Relaxed structures from a DFT study of the reaction SiHCl3(g) → SiCl3* + H* (dissociative adsorption; SiCl3 goes to the C atom and H to the Si atom) at an atom of a step's edge and the lower terrace's nearest (bare Si and bare C) on otherwise H-covered 4H-SiC(000-1) with bilayer steps

They can include metastable forms and reference structures, such as a clean host or a free molecule. Learned potentials proposed many of the starting structures, and made any amorphous part.

A slab (C80Cl3H71Si81), relaxed in r2SCAN+rVV10 with the first 96 atoms held:
235
Lattice="12.2996 0 0 0 21.3035 0 0 0 25" pbc="T T F"
H 0 0 6
H 3.075 0 6
H 6.15 0 6
H 9.225 0 6
H 1.537 2.663 6
H 4.612 2.663 6
H 7.687 2.663 6
H 10.762 2.663 6
H 0 5.326 6
H 3.075 5.326 6
H 6.15 5.326 6
H 9.225 5.326 6
H 1.537 7.989 6
H 4.612 7.989 6
H 7.687 7.989 6
H 10.762 7.989 6
H 0 10.652 6
H 3.075 10.652 6
H 6.15 10.652 6
H 9.225 10.652 6
H 1.537 13.315 6
H 4.612 13.315 6
H 7.687 13.315 6
H 10.762 13.315 6
H 0 15.978 6
H 3.075 15.978 6
H 6.15 15.978 6
H 9.225 15.978 6
H 1.537 18.641 6
H 4.612 18.641 6
H 7.687 18.641 6
H 10.762 18.641 6
Si 0 0 7.49
Si 3.075 0 7.49
Si 6.15 0 7.49
Si 9.225 0 7.49
Si 1.537 2.663 7.49
Si 4.612 2.663 7.49
Si 7.687 2.663 7.49
Si 10.762 2.663 7.49
Si 0 5.326 7.49
Si 3.075 5.326 7.49
Si 6.15 5.326 7.49
Si 9.225 5.326 7.49
Si 1.537 7.989 7.49
Si 4.612 7.989 7.49
Si 7.687 7.989 7.49
Si 10.762 7.989 7.49
Si 0 10.652 7.49
Si 3.075 10.652 7.49
Si 6.15 10.652 7.49
Si 9.225 10.652 7.49
Si 1.537 13.315 7.49
Si 4.612 13.315 7.49
Si 7.687 13.315 7.49
Si 10.762 13.315 7.49
Si 0 15.978 7.49
Si 3.075 15.978 7.49
Si 6.15 15.978 7.49
Si 9.225 15.978 7.49
Si 1.537 18.641 7.49
Si 4.612 18.641 7.49
Si 7.687 18.641 7.49
Si 10.762 18.641 7.49
C 0 1.775 8.117
C 3.075 1.775 8.117
C 6.15 1.775 8.117
C 9.225 1.775 8.117
C 1.537 4.438 8.117
C 4.612 4.438 8.117
C 7.687 4.438 8.117
C 10.762 4.438 8.117
C 0 7.101 8.117
C 3.075 7.101 8.117
C 6.15 7.101 8.117
C 9.225 7.101 8.117
C 1.537 9.764 8.117
C 4.612 9.764 8.117
C 7.687 9.764 8.117
C 10.762 9.764 8.117
C 0 12.427 8.117
C 3.075 12.427 8.117
C 6.15 12.427 8.117
C 9.225 12.427 8.117
C 1.537 15.09 8.117
C 4.612 15.09 8.117
C 7.687 15.09 8.117
C 10.762 15.09 8.117
C 0 17.753 8.117
C 3.075 17.753 8.117
C 6.15 17.753 8.117
C 9.225 17.753 8.117
C 1.537 20.416 8.117
C 4.612 20.416 8.117
C 7.687 20.416 8.117
C 10.762 20.416 8.117
Si 0.002 1.782 10.002
Si 3.079 1.792 10.001
Si 6.146 1.791 10.001
Si 9.223 1.782 10.003
Si 1.546 4.441 10
Si 7.68 4.439 10
Si 10.764 4.438 9.998
Si 4.613 4.503 10.04
Si 6.092 7.04 10.013
Si 0.012 7.092 9.998
Si 3.132 7.057 10.028
Si 9.222 7.091 9.992
Si 1.537 9.751 9.995
Si 4.581 9.756 9.985
Si 7.707 9.757 9.983
Si 10.768 9.756 9.996
Si 0 12.421 9.996
Si 3.066 12.424 9.995
Si 6.147 12.423 9.992
Si 9.23 12.423 9.995
Si 1.535 15.091 10.007
Si 4.611 15.09 10.006
Si 7.687 15.09 10.006
Si 10.762 15.09 10.007
Si -0.001 17.75 10.014
Si 9.224 17.75 10.014
Si 3.074 17.75 10.014
Si 6.149 17.75 10.013
Si 1.538 20.428 9.986
Si 4.612 20.429 9.986
Si 7.686 20.427 9.986
Si 10.762 20.426 9.986
C 1.54 0.891 10.59
C 4.612 0.89 10.59
C 7.685 0.891 10.59
C 10.762 0.89 10.59
C 0.001 3.556 10.591
C 3.077 3.557 10.59
C 6.149 3.557 10.593
C 9.225 3.557 10.592
C 1.544 6.216 10.585
C 4.62 6.224 10.629
C 7.685 6.223 10.575
C 10.763 6.217 10.581
C -0.001 8.871 10.632
C 3.07 8.87 10.632
C 6.147 8.884 10.619
C 9.226 8.871 10.631
C 1.535 11.53 10.629
C 4.608 11.533 10.626
C 7.688 11.529 10.629
C 10.761 11.53 10.63
C 3.073 14.193 10.629
C 6.149 14.191 10.628
C 9.224 14.191 10.63
C 12.298 14.192 10.629
C 0 19.537 10.568
C 3.075 19.537 10.568
C 6.149 19.536 10.568
C 9.224 19.536 10.568
C 1.537 16.865 10.664
C 4.612 16.864 10.664
C 7.686 16.863 10.664
C 10.761 16.864 10.665
H 1.54 0.887 11.691
H 4.613 0.89 11.691
H 7.684 0.888 11.692
H 10.762 0.884 11.692
H 0.002 3.559 11.692
H 3.066 3.56 11.69
H 6.157 3.551 11.694
H 9.224 3.558 11.693
H 1.548 6.183 11.685
H 7.706 6.196 11.673
H 10.763 6.194 11.681
H 0 19.586 11.662
H 3.075 19.587 11.662
H 6.149 19.587 11.662
H 9.224 19.586 11.662
Si 6.132 9.088 12.401
Si 3.053 8.848 12.497
Si 9.242 8.844 12.502
Si 0 8.859 12.508
Si 1.529 11.509 12.515
Si 4.599 11.538 12.504
Si 7.689 11.528 12.507
Si 10.765 11.507 12.517
Si 3.071 14.173 12.514
Si 6.148 14.174 12.513
Si 9.222 14.169 12.515
Si 12.297 14.168 12.515
Si 1.536 16.839 12.563
Si 4.611 16.839 12.563
Si 7.686 16.838 12.563
Si 10.759 16.836 12.563
H 5.729 7.087 12.876
H 9.237 7.451 13.038
H 12.298 7.463 13.044
H 3.067 7.474 13.07
C 1.534 9.735 13.122
C 4.599 9.721 13.133
C 7.681 9.691 13.137
C 10.758 9.729 13.123
C 3.067 12.391 13.121
C 6.146 12.386 13.116
C 9.223 12.382 13.122
C 12.296 12.392 13.118
C 1.534 15.043 13.117
C 4.61 15.041 13.116
C 7.685 15.041 13.117
C 10.759 15.039 13.117
C 3.073 17.591 13.315
C 6.148 17.591 13.315
C 9.223 17.591 13.316
C 12.297 17.589 13.316
H 3.074 18.682 13.302
H 6.149 18.681 13.302
H 9.222 18.681 13.301
H 12.295 18.68 13.302
Cl 4.073 4.913 14.048
Cl 7.364 5.051 14.105
Si 5.66 6.158 14.05
H 1.535 9.731 14.221
H 7.639 9.727 14.233
H 10.761 9.728 14.222
H 4.644 9.751 14.227
H 3.071 12.398 14.221
H 6.144 12.399 14.216
H 9.222 12.392 14.222
H 12.297 12.399 14.219
H 1.535 15.033 14.218
H 4.611 15.033 14.217
H 7.685 15.032 14.217
H 10.76 15.031 14.218
H 3.073 17.291 14.372
H 6.148 17.291 14.372
H 9.223 17.291 14.372
H 12.298 17.289 14.372
Cl 5.582 7.308 15.742

A slab (C80Cl3H71Si81), relaxed in r2SCAN+rVV10 with the first 96 atoms held:
235
Lattice="12.2996 0 0 0 21.3035 0 0 0 25" pbc="T T F"
H 0 0 6
H 3.075 0 6
H 6.15 0 6
H 9.225 0 6
H 1.537 2.663 6
H 4.612 2.663 6
H 7.687 2.663 6
H 10.762 2.663 6
H 0 5.326 6
H 3.075 5.326 6
H 6.15 5.326 6
H 9.225 5.326 6
H 1.537 7.989 6
H 4.612 7.989 6
H 7.687 7.989 6
H 10.762 7.989 6
H 0 10.652 6
H 3.075 10.652 6
H 6.15 10.652 6
H 9.225 10.652 6
H 1.537 13.315 6
H 4.612 13.315 6
H 7.687 13.315 6
H 10.762 13.315 6
H 0 15.978 6
H 3.075 15.978 6
H 6.15 15.978 6
H 9.225 15.978 6
H 1.537 18.641 6
H 4.612 18.641 6
H 7.687 18.641 6
H 10.762 18.641 6
Si 0 0 7.49
Si 3.075 0 7.49
Si 6.15 0 7.49
Si 9.225 0 7.49
Si 1.537 2.663 7.49
Si 4.612 2.663 7.49
Si 7.687 2.663 7.49
Si 10.762 2.663 7.49
Si 0 5.326 7.49
Si 3.075 5.326 7.49
Si 6.15 5.326 7.49
Si 9.225 5.326 7.49
Si 1.537 7.989 7.49
Si 4.612 7.989 7.49
Si 7.687 7.989 7.49
Si 10.762 7.989 7.49
Si 0 10.652 7.49
Si 3.075 10.652 7.49
Si 6.15 10.652 7.49
Si 9.225 10.652 7.49
Si 1.537 13.315 7.49
Si 4.612 13.315 7.49
Si 7.687 13.315 7.49
Si 10.762 13.315 7.49
Si 0 15.978 7.49
Si 3.075 15.978 7.49
Si 6.15 15.978 7.49
Si 9.225 15.978 7.49
Si 1.537 18.641 7.49
Si 4.612 18.641 7.49
Si 7.687 18.641 7.49
Si 10.762 18.641 7.49
C 0 1.775 8.117
C 3.075 1.775 8.117
C 6.15 1.775 8.117
C 9.225 1.775 8.117
C 1.537 4.438 8.117
C 4.612 4.438 8.117
C 7.687 4.438 8.117
C 10.762 4.438 8.117
C 0 7.101 8.117
C 3.075 7.101 8.117
C 6.15 7.101 8.117
C 9.225 7.101 8.117
C 1.537 9.764 8.117
C 4.612 9.764 8.117
C 7.687 9.764 8.117
C 10.762 9.764 8.117
C 0 12.427 8.117
C 3.075 12.427 8.117
C 6.15 12.427 8.117
C 9.225 12.427 8.117
C 1.537 15.09 8.117
C 4.612 15.09 8.117
C 7.687 15.09 8.117
C 10.762 15.09 8.117
C 0 17.753 8.117
C 3.075 17.753 8.117
C 6.15 17.753 8.117
C 9.225 17.753 8.117
C 1.537 20.416 8.117
C 4.612 20.416 8.117
C 7.687 20.416 8.117
C 10.762 20.416 8.117
Si 0 1.779 10.003
Si 3.075 1.779 10.003
Si 6.15 1.778 10.002
Si 9.224 1.78 10.003
Si 1.538 4.442 9.999
Si 4.613 4.437 10.013
Si 7.687 4.442 10
Si 10.762 4.441 9.999
Si 3.066 7.111 10.011
Si 6.16 7.115 10.011
Si 9.227 7.103 9.999
Si 12.298 7.103 10
Si 1.535 9.762 10
Si 4.608 9.765 9.994
Si 7.693 9.767 9.994
Si 10.763 9.76 10
Si -0.001 12.422 9.999
Si 3.073 12.422 9.999
Si 6.149 12.421 9.999
Si 9.226 12.422 9.999
Si 1.537 15.088 10.008
Si 4.612 15.088 10.008
Si 7.687 15.087 10.008
Si 10.762 15.088 10.009
Si 0 17.746 10.015
Si 3.075 17.746 10.015
Si 6.15 17.746 10.015
Si 9.224 17.746 10.015
Si 1.538 20.423 9.986
Si 4.612 20.422 9.987
Si 7.687 20.422 9.987
Si 10.762 20.422 9.986
C 4.616 6.229 10.46
C 1.538 0.889 10.591
C 4.612 0.889 10.591
C 7.687 0.889 10.591
C 10.762 0.889 10.591
C 0 3.555 10.591
C 3.073 3.554 10.597
C 6.152 3.553 10.595
C 9.224 3.556 10.592
C 1.534 6.216 10.588
C 7.691 6.219 10.588
C 10.762 6.216 10.582
C -0.001 8.873 10.632
C 3.072 8.88 10.632
C 6.152 8.891 10.611
C 9.225 8.874 10.631
C 1.536 11.533 10.631
C 4.611 11.532 10.631
C 7.688 11.533 10.632
C 10.762 11.532 10.631
C -0.001 14.193 10.629
C 3.074 14.193 10.629
C 6.149 14.192 10.629
C 9.224 14.193 10.629
C 0 19.537 10.568
C 3.075 19.536 10.568
C 6.15 19.536 10.568
C 9.225 19.536 10.568
C 1.537 16.865 10.664
C 4.612 16.864 10.664
C 7.687 16.864 10.664
C 10.762 16.865 10.664
H 1.538 0.885 11.692
H 4.613 0.886 11.693
H 7.686 0.885 11.692
H 10.762 0.884 11.692
H 6.168 3.539 11.695
H 0.001 3.559 11.693
H 3.062 3.55 11.698
H 9.222 3.559 11.694
H 1.528 6.195 11.687
H 7.693 6.206 11.689
H 10.762 6.199 11.682
H 0 19.584 11.662
H 3.075 19.584 11.662
H 6.15 19.584 11.662
H 9.225 19.583 11.662
Si 3.068 8.856 12.511
Si 6.139 8.873 12.481
Si 9.228 8.855 12.512
Si 12.298 8.863 12.513
Si 1.535 11.51 12.522
Si 4.61 11.509 12.519
Si 7.683 11.505 12.521
Si 10.761 11.51 12.521
Si -0.001 14.168 12.517
Si 3.074 14.168 12.517
Si 6.149 14.166 12.517
Si 9.222 14.167 12.518
Si 1.537 16.838 12.565
Si 4.612 16.837 12.565
Si 7.686 16.837 12.565
Si 10.761 16.837 12.565
H 5.012 5.737 12.888
H 3.064 7.446 13.016
H 9.239 7.452 13.032
H 12.297 7.46 13.036
C 1.535 9.729 13.122
C 4.604 9.72 13.125
C 7.684 9.71 13.125
C 10.76 9.73 13.121
C 3.073 12.391 13.118
C 6.148 12.386 13.119
C 9.222 12.388 13.119
C 12.298 12.392 13.118
C 1.536 15.044 13.115
C 4.612 15.043 13.116
C 7.685 15.042 13.116
C 10.76 15.043 13.116
C 3.074 17.594 13.314
C 6.149 17.594 13.315
C 9.223 17.593 13.315
C 12.298 17.594 13.315
H 3.076 18.685 13.302
H 6.149 18.684 13.302
H 9.222 18.684 13.302
H 12.297 18.685 13.302
H 1.536 9.73 14.222
H 4.616 9.72 14.223
H 7.676 9.713 14.224
H 10.761 9.732 14.22
H 3.074 12.4 14.219
H 6.147 12.398 14.219
H 9.224 12.398 14.22
H 12.298 12.401 14.218
H 1.536 15.034 14.216
H 4.611 15.032 14.216
H 7.686 15.032 14.217
H 10.761 15.033 14.217
Si 5.068 5.241 14.268
H -0.001 17.294 14.371
H 3.074 17.294 14.371
H 6.149 17.294 14.371
H 9.224 17.294 14.371
Cl 6.747 4.108 14.525
Cl 3.428 4.091 14.657
Cl 5.119 6.779 15.602

A slab (C80Cl3H71Si81), relaxed in r2SCAN+rVV10 with the first 96 atoms held:
235
Lattice="12.2996 0 0 0 21.3035 0 0 0 25" pbc="T T F"
H 0 0 6
H 3.075 0 6
H 6.15 0 6
H 9.225 0 6
H 1.537 2.663 6
H 4.612 2.663 6
H 7.687 2.663 6
H 10.762 2.663 6
H 0 5.326 6
H 3.075 5.326 6
H 6.15 5.326 6
H 9.225 5.326 6
H 1.537 7.989 6
H 4.612 7.989 6
H 7.687 7.989 6
H 10.762 7.989 6
H 0 10.652 6
H 3.075 10.652 6
H 6.15 10.652 6
H 9.225 10.652 6
H 1.537 13.315 6
H 4.612 13.315 6
H 7.687 13.315 6
H 10.762 13.315 6
H 0 15.978 6
H 3.075 15.978 6
H 6.15 15.978 6
H 9.225 15.978 6
H 1.537 18.641 6
H 4.612 18.641 6
H 7.687 18.641 6
H 10.762 18.641 6
Si 0 0 7.49
Si 3.075 0 7.49
Si 6.15 0 7.49
Si 9.225 0 7.49
Si 1.537 2.663 7.49
Si 4.612 2.663 7.49
Si 7.687 2.663 7.49
Si 10.762 2.663 7.49
Si 0 5.326 7.49
Si 3.075 5.326 7.49
Si 6.15 5.326 7.49
Si 9.225 5.326 7.49
Si 1.537 7.989 7.49
Si 4.612 7.989 7.49
Si 7.687 7.989 7.49
Si 10.762 7.989 7.49
Si 0 10.652 7.49
Si 3.075 10.652 7.49
Si 6.15 10.652 7.49
Si 9.225 10.652 7.49
Si 1.537 13.315 7.49
Si 4.612 13.315 7.49
Si 7.687 13.315 7.49
Si 10.762 13.315 7.49
Si 0 15.978 7.49
Si 3.075 15.978 7.49
Si 6.15 15.978 7.49
Si 9.225 15.978 7.49
Si 1.537 18.641 7.49
Si 4.612 18.641 7.49
Si 7.687 18.641 7.49
Si 10.762 18.641 7.49
C 0 1.775 8.117
C 3.075 1.775 8.117
C 6.15 1.775 8.117
C 9.225 1.775 8.117
C 1.537 4.438 8.117
C 4.612 4.438 8.117
C 7.687 4.438 8.117
C 10.762 4.438 8.117
C 0 7.101 8.117
C 3.075 7.101 8.117
C 6.15 7.101 8.117
C 9.225 7.101 8.117
C 1.537 9.764 8.117
C 4.612 9.764 8.117
C 7.687 9.764 8.117
C 10.762 9.764 8.117
C 0 12.427 8.117
C 3.075 12.427 8.117
C 6.15 12.427 8.117
C 9.225 12.427 8.117
C 1.537 15.09 8.117
C 4.612 15.09 8.117
C 7.687 15.09 8.117
C 10.762 15.09 8.117
C 0 17.753 8.117
C 3.075 17.753 8.117
C 6.15 17.753 8.117
C 9.225 17.753 8.117
C 1.537 20.416 8.117
C 4.612 20.416 8.117
C 7.687 20.416 8.117
C 10.762 20.416 8.117
Si 0 1.78 10.003
Si 3.075 1.78 10.003
Si 6.15 1.781 10.004
Si 9.225 1.779 10.003
Si 1.538 4.441 9.999
Si 4.611 4.438 9.998
Si 7.688 4.438 9.998
Si 10.762 4.441 9.999
Si 0 7.104 10.001
Si 3.072 7.104 9.996
Si 6.15 7.093 9.997
Si 9.228 7.104 9.997
Si 1.535 9.764 9.997
Si 4.609 9.756 10.005
Si 7.69 9.756 10.005
Si 10.765 9.764 9.997
Si 0 12.425 9.998
Si 3.075 12.422 9.998
Si 6.15 12.422 9.998
Si 9.225 12.422 9.998
Si 1.538 15.09 10.008
Si 4.613 15.089 10.008
Si 7.687 15.089 10.008
Si 10.762 15.09 10.008
Si 0 17.747 10.014
Si 3.075 17.747 10.014
Si 6.15 17.747 10.014
Si 9.224 17.747 10.014
Si 1.538 20.423 9.986
Si 4.613 20.423 9.986
Si 7.687 20.423 9.986
Si 10.762 20.423 9.986
C 1.537 0.889 10.591
C 4.613 0.89 10.591
C 7.687 0.89 10.591
C 10.762 0.889 10.591
C 0 3.555 10.592
C 3.074 3.555 10.592
C 6.15 3.557 10.593
C 9.225 3.555 10.592
C 1.537 6.217 10.583
C 4.609 6.217 10.571
C 7.69 6.217 10.573
C 10.762 6.217 10.583
C 0 8.876 10.631
C 3.07 8.878 10.624
C 9.229 8.878 10.624
C 1.537 11.536 10.629
C 4.614 11.53 10.63
C 7.685 11.529 10.63
C 10.763 11.536 10.629
C 0 14.197 10.628
C 3.076 14.194 10.629
C 6.15 14.192 10.629
C 9.224 14.193 10.629
C 0 19.537 10.567
C 3.075 19.537 10.567
C 6.15 19.537 10.568
C 9.224 19.537 10.567
C 6.15 8.853 10.664
C 1.538 16.867 10.664
C 4.613 16.866 10.664
C 7.687 16.865 10.664
C 10.762 16.867 10.664
H 1.538 0.884 11.692
H 4.613 0.885 11.693
H 7.687 0.886 11.692
H 10.762 0.884 11.692
H 0 3.559 11.693
H 3.079 3.561 11.694
H 6.149 3.564 11.695
H 9.221 3.561 11.693
H 1.541 6.2 11.683
H 4.586 6.19 11.668
H 7.713 6.189 11.671
H 10.759 6.2 11.683
H 0 19.584 11.661
H 3.075 19.585 11.661
H 6.15 19.585 11.662
H 9.225 19.585 11.661
Si 0 8.876 12.512
Si 3.054 8.876 12.501
Si 9.247 8.876 12.499
Si 1.534 11.525 12.519
Si 4.612 11.515 12.517
Si 7.687 11.514 12.518
Si 10.766 11.525 12.519
Si 0 14.18 12.516
Si 3.076 14.174 12.517
Si 6.15 14.171 12.518
Si 9.223 14.174 12.517
Si 6.149 8.864 12.551
Si 1.538 16.845 12.565
Si 4.613 16.842 12.565
Si 7.687 16.842 12.565
Si 10.761 16.844 12.565
H -0.001 7.476 13.04
H 3.018 7.481 13.006
H 9.29 7.48 13
C 4.599 9.728 13.129
C 7.7 9.725 13.131
C 1.531 9.751 13.119
C 10.769 9.752 13.118
C 0 12.408 13.116
C 3.077 12.396 13.116
C 6.15 12.391 13.118
C 9.223 12.396 13.117
C 4.614 15.048 13.116
C 7.686 15.048 13.116
C 1.539 15.052 13.115
C 10.76 15.051 13.114
C 0 17.6 13.313
C 3.076 17.6 13.313
C 6.15 17.6 13.314
C 9.223 17.601 13.313
H 0 18.691 13.301
H 3.079 18.691 13.299
H 6.149 18.69 13.299
H 9.221 18.691 13.3
Si 6.141 6.912 14.048
Cl 4.562 5.573 14.159
Cl 7.761 5.63 14.213
H 1.539 9.744 14.218
H 7.724 9.748 14.228
H 10.761 9.744 14.217
H 4.575 9.752 14.226
H 0 12.413 14.216
H 3.077 12.403 14.217
H 6.149 12.397 14.218
H 9.223 12.403 14.217
H 1.538 15.04 14.215
H 4.613 15.037 14.217
H 7.687 15.037 14.217
H 10.761 15.039 14.215
H 0 17.3 14.37
H 3.075 17.302 14.37
H 6.15 17.302 14.371
H 9.224 17.302 14.37
Cl 6.095 7.912 15.872

A slab (C80Cl3H71Si81), relaxed in r2SCAN+rVV10 with the first 96 atoms held:
235
Lattice="12.2996 0 0 0 21.3035 0 0 0 25" pbc="T T F"
H 0 0 6
H 3.075 0 6
H 6.15 0 6
H 9.225 0 6
H 1.537 2.663 6
H 4.612 2.663 6
H 7.687 2.663 6
H 10.762 2.663 6
H 0 5.326 6
H 3.075 5.326 6
H 6.15 5.326 6
H 9.225 5.326 6
H 1.537 7.989 6
H 4.612 7.989 6
H 7.687 7.989 6
H 10.762 7.989 6
H 0 10.652 6
H 3.075 10.652 6
H 6.15 10.652 6
H 9.225 10.652 6
H 1.537 13.315 6
H 4.612 13.315 6
H 7.687 13.315 6
H 10.762 13.315 6
H 0 15.978 6
H 3.075 15.978 6
H 6.15 15.978 6
H 9.225 15.978 6
H 1.537 18.641 6
H 4.612 18.641 6
H 7.687 18.641 6
H 10.762 18.641 6
Si 0 0 7.49
Si 3.075 0 7.49
Si 6.15 0 7.49
Si 9.225 0 7.49
Si 1.537 2.663 7.49
Si 4.612 2.663 7.49
Si 7.687 2.663 7.49
Si 10.762 2.663 7.49
Si 0 5.326 7.49
Si 3.075 5.326 7.49
Si 6.15 5.326 7.49
Si 9.225 5.326 7.49
Si 1.537 7.989 7.49
Si 4.612 7.989 7.49
Si 7.687 7.989 7.49
Si 10.762 7.989 7.49
Si 0 10.652 7.49
Si 3.075 10.652 7.49
Si 6.15 10.652 7.49
Si 9.225 10.652 7.49
Si 1.537 13.315 7.49
Si 4.612 13.315 7.49
Si 7.687 13.315 7.49
Si 10.762 13.315 7.49
Si 0 15.978 7.49
Si 3.075 15.978 7.49
Si 6.15 15.978 7.49
Si 9.225 15.978 7.49
Si 1.537 18.641 7.49
Si 4.612 18.641 7.49
Si 7.687 18.641 7.49
Si 10.762 18.641 7.49
C 0 1.775 8.117
C 3.075 1.775 8.117
C 6.15 1.775 8.117
C 9.225 1.775 8.117
C 1.537 4.438 8.117
C 4.612 4.438 8.117
C 7.687 4.438 8.117
C 10.762 4.438 8.117
C 0 7.101 8.117
C 3.075 7.101 8.117
C 6.15 7.101 8.117
C 9.225 7.101 8.117
C 1.537 9.764 8.117
C 4.612 9.764 8.117
C 7.687 9.764 8.117
C 10.762 9.764 8.117
C 0 12.427 8.117
C 3.075 12.427 8.117
C 6.15 12.427 8.117
C 9.225 12.427 8.117
C 1.537 15.09 8.117
C 4.612 15.09 8.117
C 7.687 15.09 8.117
C 10.762 15.09 8.117
C 0 17.753 8.117
C 3.075 17.753 8.117
C 6.15 17.753 8.117
C 9.225 17.753 8.117
C 1.537 20.416 8.117
C 4.612 20.416 8.117
C 7.687 20.416 8.117
C 10.762 20.416 8.117
Si 0 1.78 10.003
Si 3.075 1.779 10.003
Si 6.15 1.776 9.998
Si 9.225 1.779 10.003
Si 1.538 4.441 9.999
Si 4.612 4.436 9.998
Si 7.688 4.436 9.998
Si 10.762 4.441 9.999
Si 0 7.104 10
Si 3.073 7.104 9.998
Si 6.15 7.092 10.004
Si 9.227 7.104 9.998
Si 1.535 9.764 9.997
Si 4.61 9.758 10.008
Si 7.689 9.758 10.008
Si 10.765 9.764 9.997
Si 0 12.424 9.999
Si 3.074 12.424 9.997
Si 6.15 12.426 9.995
Si 9.226 12.424 9.997
Si 1.537 15.091 10.008
Si 4.612 15.091 10.008
Si 7.687 15.091 10.008
Si 10.762 15.091 10.008
Si 0 17.748 10.014
Si 3.075 17.748 10.014
Si 6.15 17.748 10.014
Si 9.225 17.748 10.014
Si 1.537 20.423 9.986
Si 4.612 20.423 9.986
Si 7.687 20.423 9.986
Si 10.762 20.423 9.986
C 1.537 0.889 10.591
C 4.613 0.888 10.59
C 7.687 0.888 10.59
C 10.763 0.889 10.591
C 6.15 3.548 10.578
C 0 3.555 10.592
C 3.074 3.554 10.592
C 9.225 3.554 10.592
C 1.537 6.217 10.583
C 4.609 6.214 10.58
C 7.691 6.214 10.579
C 10.762 6.217 10.583
C 0 8.876 10.631
C 3.072 8.878 10.624
C 9.227 8.878 10.624
C 1.537 11.535 10.63
C 4.614 11.534 10.625
C 7.685 11.535 10.625
C 10.762 11.535 10.63
C 0 14.196 10.628
C 3.075 14.196 10.628
C 6.15 14.196 10.628
C 9.224 14.196 10.628
C 0 19.537 10.567
C 3.075 19.537 10.567
C 6.15 19.537 10.567
C 9.225 19.537 10.567
C 6.15 8.851 10.678
C 1.537 16.867 10.663
C 4.612 16.868 10.664
C 7.687 16.867 10.664
C 10.762 16.867 10.663
H 1.537 0.884 11.692
H 4.615 0.885 11.691
H 7.684 0.885 11.691
H 10.763 0.884 11.692
H 6.149 3.538 11.675
H 0 3.559 11.693
H 3.078 3.559 11.694
H 9.222 3.559 11.694
H 1.538 6.2 11.682
H 4.597 6.187 11.679
H 7.704 6.187 11.677
H 10.761 6.2 11.682
H 0 19.585 11.661
H 3.075 19.585 11.661
H 6.15 19.585 11.661
H 9.225 19.585 11.661
Si 0 8.869 12.513
Si 3.067 8.874 12.499
Si 9.232 8.875 12.499
Si 1.537 11.52 12.521
Si 4.61 11.533 12.511
Si 7.69 11.534 12.51
Si 10.763 11.52 12.521
Si 0 14.177 12.517
Si 3.073 14.18 12.516
Si 6.15 14.181 12.516
Si 9.226 14.18 12.516
Si 6.15 8.901 12.577
Si 1.537 16.847 12.565
Si 4.612 16.847 12.565
Si 7.687 16.848 12.565
Si 10.763 16.847 12.564
H 0 7.468 13.036
H 3.074 7.463 12.982
H 9.221 7.464 12.986
C 1.536 9.738 13.121
C 10.763 9.738 13.12
C 4.594 9.759 13.126
C 7.705 9.762 13.125
C 0 12.401 13.117
C 3.073 12.404 13.115
C 6.15 12.404 13.113
C 9.227 12.405 13.114
C 1.537 15.054 13.115
C 4.612 15.054 13.115
C 7.688 15.054 13.115
C 10.763 15.054 13.115
C 0 17.605 13.313
C 3.075 17.604 13.312
C 6.15 17.605 13.313
C 9.225 17.605 13.313
H 0 18.696 13.301
H 3.074 18.695 13.3
H 6.149 18.695 13.3
H 9.225 18.695 13.301
Cl 6.189 5.059 13.771
Si 6.155 7.076 14.219
H 1.545 9.734 14.22
H 10.755 9.734 14.219
H 4.549 9.788 14.222
H 7.75 9.791 14.221
H 0 12.408 14.218
H 3.079 12.409 14.215
H 6.15 12.407 14.213
H 9.22 12.409 14.215
H 1.537 15.042 14.216
H 4.612 15.042 14.215
H 7.688 15.042 14.216
H 10.762 15.042 14.215
H 0 17.305 14.369
H 3.074 17.305 14.369
H 6.15 17.306 14.37
H 9.225 17.305 14.369
Cl 4.529 7.285 15.488
Cl 7.755 7.332 15.514
